Relaxed point defects in Ti3SiN (Cmcm)

Each is one defect in a periodic cell, named by the atoms that it adds and removes. Nearby atoms may have rearranged, and its site needn't be the most stable one. Unless it was free, the lattice is the bulk crystal's, which may come from another functional.

One interstitial F atom (FN16Si16Ti48), relaxed in r2SCAN with the lattice free:
81
Lattice="-6.2545 0 -8.0512 -6.2545 0 8.0512 6.2545 10.4133 0" pbc="T T T"
Ti -6.263 0.515 -6.062
Si -4.704 2.546 -6.068
Ti -1.578 5.723 -6.068
Ti -3.135 3.826 -4.478
Ti -1.579 9.05 -4.456
Ti -6.267 3.837 -4.432
Ti 1.547 9.063 -4.428
N -0.011 10.408 -4.059
N -4.689 5.178 -4.045
N -1.582 5.178 -4.045
Ti -3.135 6.641 -3.786
Ti -7.841 1.334 -3.681
Ti -4.702 1.353 -3.669
Ti -0.021 6.543 -3.642
Si -6.331 2.568 -2.036
Si -3.135 2.594 -2.036
Ti -4.795 4.533 -2.036
Ti -1.476 4.533 -2.036
Ti -7.824 4.664 -2.036
F -3.135 5.67 -2.036
Si -4.767 7.939 -2.036
Si -1.504 7.939 -2.036
Si 1.546 7.859 -2.036
Ti -3.135 9.893 -2.036
Ti 0.003 9.94 -2.036
Ti 3.119 9.898 -2.036
Ti -10.939 1.334 -0.391
Ti -7.841 1.334 -0.391
Ti -4.702 1.353 -0.403
Ti -1.569 1.353 -0.403
Ti -6.25 6.543 -0.43
Ti -0.021 6.543 -0.43
Ti 3.119 6.544 -0.422
Ti -3.135 6.641 -0.287
N -7.826 5.197 -0.027
N -4.689 5.178 -0.027
N -1.582 5.178 -0.027
N 1.555 5.197 -0.027
N -3.135 10.4 -0.012
N -0.011 10.408 -0.014
N 3.119 10.409 -0.025
Ti -9.39 3.839 0.366
Ti -6.267 3.837 0.359
Ti -3.135 3.826 0.405
Ti -0.004 3.837 0.359
Ti -4.691 9.05 0.383
Ti -1.579 9.05 0.383
Ti 1.547 9.063 0.355
Ti 4.691 9.063 0.355
Si 3.119 7.773 1.949
Ti -9.39 0.518 2
Ti -6.263 0.515 1.989
Ti -3.135 0.518 1.979
Si -7.821 2.546 1.983
Si -4.704 2.546 1.995
Si -1.567 2.546 1.995
Ti -4.692 5.723 1.995
Ti -1.578 5.723 1.995
Ti 1.562 5.723 1.984
Si -6.263 7.751 1.989
Si -3.135 7.773 2.03
Si -0.008 7.751 1.989
Ti -6.258 3.837 3.619
Ti -3.135 3.839 3.612
Ti 1.563 9.05 3.596
Ti -1.564 9.063 3.623
N -4.7 5.197 4.006
N -1.571 5.197 4.006
N -3.135 10.409 4.004
N -0.005 10.408 3.993
N 3.119 10.4 3.991
Ti -4.685 1.334 4.37
Ti -7.823 1.353 4.382
Ti -3.135 6.544 4.401
Ti 0.005 6.543 4.409
Si -6.195 2.568 6.015
Si -3.135 2.624 6.015
Ti -4.701 4.664 6.015
Si -1.563 7.859 6.015
Ti -0.02 9.94 6.015
N -0.005 10.408 8.037
